Relaxed structures: Fm-3m PbSe(110) on P42/mnm SnO2(110)

3 cells of PbSe(110) on 4 of SnO2(110), with [001] along [001]; the film is strained by +4.3% and +3.1% in the plane and −2.8% along its normal. The learned potential PET-MAD placed the film on the substrate, for up to three pairs of terminations. DFT then relaxed up to 6 Å on each side of the interface, with the rest of the substrate held and the rest of the film rigid, and the same atoms of each slab alone.

The interface (96 O, 33 Pb, 33 Se and 48 Sn atoms), relaxed in r2SCAN+rVV10:
210
Lattice="6.4097 0 0 0 13.4405 0 0 0 56" pbc="T T F"
O 3.204 0 6.729
O 6.409 0 6.729
O 3.204 6.721 6.729
O 6.409 6.721 6.729
O 1.602 2.111 7.902
O 4.807 2.111 7.902
O 1.602 4.6 7.9
O 4.806 4.6 7.9
Sn 1.602 6.716 7.894
Sn 4.807 6.716 7.894
O 1.602 8.831 7.902
O 4.807 8.831 7.902
O 1.602 11.32 7.9
O 4.806 11.32 7.9
Sn 1.602 13.437 7.894
Sn 4.807 13.437 7.894
Sn 3.204 3.356 8.165
Sn 6.409 3.356 8.165
Sn 3.204 10.076 8.165
Sn 6.409 10.076 8.165
O 0.001 6.716 9.342
O 3.206 6.716 9.342
O 0.001 13.437 9.342
O 3.206 13.437 9.342
O -0.001 3.359 10.158
O 3.204 3.359 10.158
O -0.001 10.08 10.158
O 3.204 10.08 10.158
O 1.603 1.313 11.435
O 4.807 1.313 11.435
O 1.602 5.403 11.436
O 4.807 5.403 11.436
Sn 0 6.718 11.389
Sn 3.205 6.718 11.389
O 1.603 8.033 11.435
O 4.807 8.033 11.435
O 1.602 12.123 11.436
O 4.807 12.123 11.436
Sn 0 13.438 11.389
Sn 3.205 13.438 11.389
Sn 1.602 3.358 11.478
Sn 4.807 3.358 11.478
Sn 1.602 10.078 11.478
Sn 4.807 10.078 11.478
O 0 3.36 12.734
O 3.205 3.36 12.734
O 0 10.08 12.734
O 3.205 10.08 12.734
O 0 0 13.482
O 3.205 0 13.482
O 0 6.72 13.482
O 3.205 6.72 13.482
Sn 1.602 0 14.788
Sn 4.807 0 14.788
O 1.602 2.054 14.788
O 4.807 2.054 14.788
Sn 0 3.36 14.788
Sn 3.205 3.36 14.788
O 1.602 4.666 14.788
O 4.807 4.666 14.788
Sn 1.602 6.72 14.788
Sn 4.807 6.72 14.788
O 1.602 8.774 14.788
O 4.807 8.774 14.788
Sn 0 10.08 14.788
Sn 3.205 10.08 14.788
O 1.602 11.386 14.788
O 4.807 11.386 14.788
O 0 0 16.095
O 3.205 0 16.095
O 0 6.72 16.095
O 3.205 6.72 16.095
O 0 3.36 16.842
O 3.205 3.36 16.842
O 0 10.08 16.842
O 3.205 10.08 16.842
Sn 0 0 18.149
Sn 3.205 0 18.149
O 1.602 1.306 18.149
O 4.807 1.306 18.149
Sn 1.602 3.36 18.149
Sn 4.807 3.36 18.149
O 1.602 5.414 18.149
O 4.807 5.414 18.149
Sn 0 6.72 18.149
Sn 3.205 6.72 18.149
O 1.602 8.026 18.149
O 4.807 8.026 18.149
Sn 1.602 10.08 18.149
Sn 4.807 10.08 18.149
O 1.602 12.134 18.149
O 4.807 12.134 18.149
O 0 3.36 19.455
O 3.205 3.36 19.455
O 0 10.08 19.455
O 3.205 10.08 19.455
O 0 0 20.203
O 3.205 0 20.203
O 0 6.72 20.203
O 3.205 6.72 20.203
Sn 1.622 0.003 21.489
Sn 4.788 0.007 21.489
O 1.601 2.046 21.482
O 4.807 2.052 21.508
Sn 0.005 3.358 21.518
Sn 3.198 3.36 21.513
O 1.599 4.675 21.492
O 4.808 4.668 21.519
Sn 1.618 6.72 21.489
Sn 4.788 6.717 21.488
O 1.604 8.774 21.513
O 4.799 8.771 21.511
Sn 3.203 10.083 21.526
Sn 6.406 10.079 21.505
O 1.602 11.391 21.52
O 4.803 11.393 21.516
O 0 0.023 22.747
O 6.405 6.721 22.749
O 3.205 0.006 22.877
O 3.202 6.723 22.866
O 3.173 3.344 23.538
O 0.031 3.337 23.573
O 3.203 10.086 23.59
O 6.392 10.065 23.551
Sn 0.005 0.011 24.707
Sn 6.404 6.717 24.714
Sn 4.799 3.365 24.849
O 4.834 5.464 24.94
O 1.545 8.016 24.882
Sn 1.564 10.078 24.898
Sn 4.819 10.07 24.918
O 1.547 12.142 24.879
O 4.866 12.136 24.93
O 1.567 1.263 25.033
O 4.845 1.256 24.991
Sn 1.62 3.358 25.01
O 1.553 5.447 24.963
Sn 3.186 6.726 24.97
O 4.84 8.011 24.954
Sn 3.204 13.413 24.992
O 3.274 3.392 26.122
O 6.352 3.39 26.174
O 3.185 10.037 26.17
O 6.402 10.094 26.225
Se 3.183 12.978 27.647
Se 3.017 6.972 27.651
Pb 5.879 12.107 28.033
Pb 5.766 7.516 28.063
Pb 5.618 3.099 28.353
Pb 2.642 9.93 28.368
Se 1.988 3.058 28.63
Se 5.239 9.839 29.649
Se 5.776 5.585 30.15
Se 5.809 0.625 30.301
Pb 2.389 0.871 30.315
Pb 2.391 5.29 30.256
Se 2.736 3.071 32.41
Pb 5.457 12.015 32.424
Pb 5.624 2.967 32.455
Se 2.597 7.532 32.489
Pb 5.456 7.508 32.49
Se 2.596 12.013 32.489
Pb 2.499 0.811 34.5
Se 5.704 0.811 34.5
Pb 2.499 5.291 34.5
Se 5.704 5.291 34.5
Pb 2.499 9.771 34.5
Se 5.704 9.771 34.5
Se 2.499 3.051 36.611
Pb 5.704 3.051 36.611
Se 2.499 7.531 36.611
Pb 5.704 7.531 36.611
Se 2.499 12.011 36.611
Pb 5.704 12.011 36.611
Pb 2.499 0.811 38.722
Se 5.704 0.811 38.722
Pb 2.499 5.291 38.722
Se 5.704 5.291 38.722
Pb 2.499 9.771 38.722
Se 5.704 9.771 38.722
Se 2.499 3.051 40.833
Pb 5.704 3.051 40.833
Se 2.499 7.531 40.833
Pb 5.704 7.531 40.833
Se 2.499 12.011 40.833
Pb 5.704 12.011 40.833
Pb 2.499 0.811 42.944
Se 5.704 0.811 42.944
Pb 2.499 5.291 42.944
Se 5.704 5.291 42.944
Pb 2.499 9.771 42.944
Se 5.704 9.771 42.944
Pb 5.523 3.05 44.986
Se 2.688 3.052 44.982
Se 2.688 7.532 44.982
Pb 5.523 7.53 44.986
Se 2.688 12.013 44.982
Pb 5.523 12.01 44.986
Pb 2.417 0.812 47.347
Pb 2.417 5.292 47.347
Pb 2.417 9.773 47.347
Se 5.555 0.816 47.359
Se 5.555 5.296 47.359
Se 5.555 9.776 47.359
Se 2.235 3.053 49.218
Pb 5.868 3.057 49.202
Se 2.235 7.533 49.218
Pb 5.868 7.537 49.202
Se 2.235 12.013 49.218
Pb 5.868 12.017 49.202

The strained slab of Fm-3m PbSe(110) alone (33 Pb and 33 Se atoms), relaxed in r2SCAN+rVV10:
66
Lattice="6.4097 0 0 0 13.4405 0 0 0 34.56" pbc="T T F"
Se 2.294 3.064 6.79
Pb 5.92 3.064 6.836
Se 2.597 7.548 6.79
Pb 5.348 7.538 6.836
Se 2.598 12.021 6.79
Pb 5.348 12.03 6.835
Pb 2.433 0.829 8.677
Se 5.637 0.831 8.698
Pb 2.431 5.3 8.677
Se 5.637 5.296 8.698
Pb 2.39 9.785 8.681
Se 5.665 9.784 8.689
Se 2.664 3.062 11.014
Pb 5.51 3.062 11.026
Se 2.662 7.55 11.023
Pb 5.526 7.55 11.037
Se 2.662 12.016 11.023
Pb 5.526 12.015 11.036
Pb 2.509 0.822 13.069
Se 5.714 0.822 13.069
Pb 2.509 5.302 13.069
Se 5.714 5.302 13.069
Pb 2.509 9.782 13.069
Se 5.714 9.782 13.069
Se 2.509 3.062 15.18
Pb 5.714 3.062 15.18
Se 2.509 7.542 15.18
Pb 5.714 7.542 15.18
Se 2.509 12.022 15.18
Pb 5.714 12.022 15.18
Pb 2.509 0.822 17.291
Se 5.714 0.822 17.291
Pb 2.509 5.302 17.291
Se 5.714 5.302 17.291
Pb 2.509 9.782 17.291
Se 5.714 9.782 17.291
Se 2.509 3.062 19.402
Pb 5.714 3.062 19.402
Se 2.509 7.542 19.402
Pb 5.714 7.542 19.402
Se 2.509 12.022 19.402
Pb 5.714 12.022 19.402
Pb 2.509 0.822 21.513
Se 5.714 0.822 21.513
Pb 2.509 5.302 21.513
Se 5.714 5.302 21.513
Pb 2.509 9.782 21.513
Se 5.714 9.782 21.513
Se 2.698 3.063 23.551
Pb 5.533 3.061 23.555
Se 2.698 7.543 23.551
Pb 5.533 7.541 23.555
Se 2.698 12.024 23.551
Pb 5.533 12.021 23.555
Pb 2.427 0.823 25.916
Se 5.565 0.827 25.928
Pb 2.427 5.303 25.916
Se 5.565 5.307 25.928
Pb 2.427 9.784 25.916
Se 5.565 9.787 25.928
Se 2.245 3.064 27.786
Pb 5.878 3.068 27.77
Se 2.245 7.544 27.786
Pb 5.878 7.548 27.77
Se 2.245 12.024 27.786
Pb 5.878 12.028 27.77
